Relaxed structures: R-3m KPrO2(0001) on P42/mnm SnO2(100)

8 cells of KPrO2(0001) on 6 of SnO2(100), with [1-100] along [001]; the film is strained by +1.5% and −2.3% in the plane and +0.4% along its normal. The learned potential PET-MAD placed the film on the substrate, for up to three pairs of terminations. DFT then relaxed up to 6 Å on each side of the interface, with the rest of the substrate held and the rest of the film rigid, and the same atoms of each slab alone.

The interface (24 K, 144 O, 24 Pr and 48 Sn atoms), relaxed in r2SCAN+rVV10:
240
Lattice="6.4097 0 0 0 14.2559 0 0 0 53.76" pbc="T T F"
O 3.204 1.725 7.188
O 6.409 1.725 7.188
O 3.204 6.477 7.188
O 6.409 6.477 7.188
O 3.204 11.229 7.188
O 6.409 11.229 7.188
Sn 1.601 2.321 8.222
Sn 4.806 2.321 8.222
Sn 1.601 7.073 8.222
Sn 4.806 7.073 8.222
Sn 1.601 11.825 8.222
Sn 4.806 11.825 8.222
O 0 3.425 9.081
O 3.205 3.425 9.081
O 0 8.177 9.081
O 3.205 8.177 9.081
O 0 12.929 9.081
O 3.205 12.929 9.081
O 1.601 0.973 9.739
O 4.806 0.973 9.739
O 1.601 5.725 9.739
O 4.806 5.725 9.739
O 1.601 10.477 9.739
O 4.806 10.477 9.739
Sn 3.203 0.005 10.624
Sn 6.408 0.005 10.624
Sn 3.203 4.757 10.624
Sn 6.408 4.757 10.624
Sn 3.203 9.509 10.624
Sn 6.408 9.509 10.624
O 1.601 3.822 11.531
O 4.806 3.822 11.531
O 1.601 8.574 11.531
O 4.806 8.574 11.531
O 1.601 13.326 11.531
O 4.806 13.326 11.531
O 0 1.451 12.083
O 3.205 1.451 12.083
O 0 6.203 12.083
O 3.205 6.203 12.083
O 0 10.955 12.083
O 3.205 10.955 12.083
Sn 1.602 2.376 12.996
Sn 4.807 2.376 12.996
Sn 1.602 7.128 12.996
Sn 4.807 7.128 12.996
Sn 1.602 11.88 12.996
Sn 4.807 11.88 12.996
O 0 3.299 13.919
O 3.205 3.299 13.919
O 0 8.052 13.919
O 3.205 8.052 13.919
O 0 12.803 13.919
O 3.205 12.803 13.919
O 1.602 0.923 14.448
O 4.807 0.923 14.448
O 1.602 5.676 14.448
O 4.807 5.676 14.448
O 1.602 10.427 14.448
O 4.807 10.427 14.448
Sn 0 0 15.372
Sn 3.205 0 15.372
Sn 0 4.752 15.372
Sn 3.205 4.752 15.372
Sn 0 9.504 15.372
Sn 3.205 9.504 15.372
O 1.602 3.828 16.295
O 4.807 3.828 16.295
O 1.602 8.58 16.295
O 4.807 8.58 16.295
O 1.602 13.332 16.295
O 4.807 13.332 16.295
O 0 1.452 16.824
O 3.205 1.452 16.824
O 0 6.204 16.824
O 3.205 6.204 16.824
O 0 10.956 16.824
O 3.205 10.956 16.824
Sn 1.602 2.376 17.748
Sn 4.807 2.376 17.748
Sn 1.602 7.128 17.748
Sn 4.807 7.128 17.748
Sn 1.602 11.88 17.748
Sn 4.807 11.88 17.748
O 0 3.299 18.671
O 3.205 3.299 18.671
O 0 8.052 18.671
O 3.205 8.052 18.671
O 0 12.803 18.671
O 3.205 12.803 18.671
O 1.602 0.923 19.2
O 4.807 0.923 19.2
O 1.602 5.676 19.2
O 4.807 5.676 19.2
O 1.602 10.427 19.2
O 4.807 10.427 19.2
Sn 0 0 20.124
Sn 3.205 0 20.124
Sn 0 4.752 20.124
Sn 3.205 4.752 20.124
Sn 0 9.504 20.124
Sn 3.205 9.504 20.124
O 1.604 3.837 21.064
O 4.806 3.837 21.063
O 1.604 8.587 21.064
O 4.806 8.587 21.064
O 1.604 13.34 21.061
O 4.806 13.34 21.061
O 0.001 1.436 21.61
O 3.205 1.45 21.594
O 0.001 6.184 21.612
O 3.205 6.198 21.595
O 0 10.938 21.607
O 3.205 10.953 21.589
Sn 1.61 2.381 22.497
Sn 4.801 2.38 22.497
Sn 1.61 7.127 22.498
Sn 4.801 7.126 22.498
Sn 1.609 11.88 22.492
Sn 4.801 11.88 22.493
O 0 3.318 23.424
O 0.001 8.065 23.42
O 0 12.822 23.412
O 3.205 12.834 23.44
O 3.207 3.331 23.456
O 3.206 8.078 23.451
O 1.619 1.045 24.049
O 1.62 10.541 24.041
O 4.792 10.543 24.046
O 4.792 1.046 24.05
O 1.621 5.793 24.057
O 4.792 5.789 24.054
Sn 0.002 9.475 24.839
Sn 0.001 14.227 24.838
Sn 0.003 4.723 24.852
Sn 3.206 9.438 24.95
Sn 3.204 14.188 24.94
Sn 3.207 4.684 24.962
O 1.558 4.156 26.026
O 4.857 4.173 26.038
O 1.56 8.916 26.016
O 4.854 8.91 26.014
O 1.562 13.646 25.995
O 4.847 13.65 25.997
K 6.359 2.784 28.234
K 6.347 6.283 28.297
K 6.364 9.76 28.349
K 6.372 13.343 28.317
O 1.065 0.917 30.016
O 1.056 4.491 30.024
O 1.061 11.588 30.048
O 1.054 8.031 30.05
O 4.486 2.7 30.155
O 4.489 6.265 30.169
O 4.484 9.818 30.198
O 4.481 13.375 30.186
Pr 2.292 2.696 31.102
Pr 2.294 6.256 31.125
Pr 2.293 9.819 31.139
Pr 2.293 13.387 31.12
Pr 5.479 0.917 31.345
Pr 5.476 4.474 31.363
Pr 5.475 8.035 31.393
Pr 5.476 11.604 31.385
O 3.289 0.919 32.443
O 0.203 2.694 32.542
O 3.289 4.473 32.451
O 3.286 8.033 32.471
O 3.284 11.605 32.467
O 0.201 6.25 32.562
O 0.201 9.819 32.57
O 0.202 13.395 32.552
K 1.219 0.912 34.377
K 4.424 2.693 34.377
K 1.219 4.476 34.377
K 4.424 6.257 34.377
K 1.219 8.039 34.377
K 4.424 9.822 34.377
K 1.219 11.604 34.377
K 4.424 13.385 34.377
O 5.479 0.912 36.269
O 2.274 2.694 36.269
O 5.479 4.476 36.269
O 2.274 6.258 36.269
O 5.479 8.04 36.269
O 2.274 9.822 36.269
O 5.479 11.604 36.269
O 2.274 13.386 36.269
Pr 3.356 0.911 37.492
Pr 0.151 2.693 37.492
Pr 3.356 4.475 37.492
Pr 0.151 6.257 37.492
Pr 3.356 8.039 37.492
Pr 0.151 9.821 37.492
Pr 3.356 11.603 37.492
Pr 0.151 13.385 37.492
O 1.232 0.911 38.715
O 4.437 2.693 38.715
O 1.232 4.475 38.715
O 4.437 6.257 38.715
O 1.232 8.039 38.715
O 4.437 9.821 38.715
O 1.232 11.603 38.715
O 4.437 13.385 38.715
K 5.492 0.912 40.607
K 2.288 2.693 40.607
K 5.492 4.476 40.607
K 2.288 6.257 40.607
K 5.492 8.039 40.607
K 2.288 9.822 40.607
K 5.492 11.604 40.607
K 2.288 13.385 40.607
O 0.097 2.692 42.436
O 0.097 6.256 42.436
O 0.097 9.82 42.436
O 0.097 13.384 42.436
O 3.421 0.909 42.515
O 3.421 4.473 42.515
O 3.421 8.037 42.515
O 3.421 11.601 42.515
Pr 1.24 0.909 43.596
Pr 1.24 4.473 43.596
Pr 1.24 8.037 43.596
Pr 1.24 11.601 43.596
Pr 4.42 2.692 43.86
Pr 4.42 6.256 43.86
Pr 4.42 9.82 43.86
Pr 4.42 13.384 43.86
O 2.242 2.69 44.828
O 2.242 6.254 44.828
O 2.242 9.818 44.828
O 2.242 13.382 44.828
O 5.643 0.91 45.006
O 5.643 4.474 45.006
O 5.643 8.038 45.006
O 5.643 11.602 45.006
K 0.378 2.693 46.592
K 0.378 6.257 46.592
K 0.378 9.821 46.592
K 0.378 13.385 46.592

The strained slab of R-3m KPrO2(0001) alone (24 K, 48 O and 24 Pr atoms), relaxed in r2SCAN+rVV10:
96
Lattice="6.4097 0 0 0 14.2559 0 0 0 32" pbc="T T F"
K 6.352 2.696 6.956
K 6.353 6.26 6.956
K 6.352 9.825 6.956
K 6.353 13.388 6.957
O 1.063 0.915 8.476
O 1.063 4.479 8.476
O 1.063 8.043 8.476
O 1.062 11.607 8.476
O 4.489 2.697 8.65
O 4.489 6.261 8.65
O 4.489 9.825 8.65
O 4.489 13.389 8.65
Pr 2.305 2.697 9.64
Pr 2.306 6.261 9.64
Pr 2.305 9.825 9.64
Pr 2.306 13.389 9.64
Pr 5.476 0.915 9.9
Pr 5.476 4.479 9.9
Pr 5.476 8.043 9.9
Pr 5.476 11.607 9.901
O 3.295 0.915 10.952
O 0.222 2.697 11.041
O 3.295 4.479 10.952
O 0.222 6.261 11.041
O 3.295 8.043 10.952
O 0.222 9.825 11.041
O 3.294 11.607 10.952
O 0.222 13.389 11.041
K 1.228 0.914 12.887
K 4.433 2.696 12.887
K 1.228 4.478 12.887
K 4.433 6.26 12.887
K 1.228 8.042 12.887
K 4.433 9.824 12.887
K 1.228 11.606 12.887
K 4.433 13.388 12.887
O 5.488 0.915 14.779
O 2.283 2.697 14.779
O 5.488 4.479 14.779
O 2.283 6.261 14.779
O 5.488 8.043 14.779
O 2.283 9.825 14.779
O 5.488 11.606 14.779
O 2.283 13.389 14.779
Pr 3.365 0.914 16.003
Pr 0.16 2.696 16.003
Pr 3.365 4.478 16.003
Pr 0.16 6.26 16.003
Pr 3.365 8.042 16.003
Pr 0.16 9.824 16.003
Pr 3.365 11.606 16.003
Pr 0.16 13.387 16.003
O 1.241 0.913 17.225
O 4.446 2.695 17.225
O 1.241 4.477 17.225
O 4.446 6.259 17.225
O 1.241 8.041 17.225
O 4.446 9.823 17.225
O 1.241 11.605 17.225
O 4.446 13.387 17.225
K 5.501 0.914 19.118
K 2.297 2.696 19.118
K 5.501 4.478 19.118
K 2.297 6.26 19.118
K 5.501 8.042 19.118
K 2.297 9.824 19.118
K 5.501 11.606 19.118
K 2.297 13.388 19.118
O 0.106 2.694 20.947
O 0.106 6.258 20.947
O 0.106 9.822 20.947
O 0.106 13.386 20.947
O 3.43 0.911 21.025
O 3.43 4.475 21.025
O 3.43 8.039 21.025
O 3.43 11.603 21.025
Pr 1.25 0.911 22.106
Pr 1.25 4.475 22.106
Pr 1.25 8.039 22.106
Pr 1.25 11.603 22.106
Pr 4.429 2.694 22.37
Pr 4.429 6.258 22.37
Pr 4.429 9.822 22.37
Pr 4.429 13.386 22.37
O 2.251 2.692 23.339
O 2.251 6.256 23.339
O 2.251 9.82 23.339
O 2.251 13.384 23.339
O 5.652 0.912 23.517
O 5.652 4.476 23.517
O 5.652 8.04 23.517
O 5.652 11.604 23.517
K 0.387 2.695 25.102
K 0.387 6.259 25.102
K 0.387 9.823 25.102
K 0.387 13.387 25.102
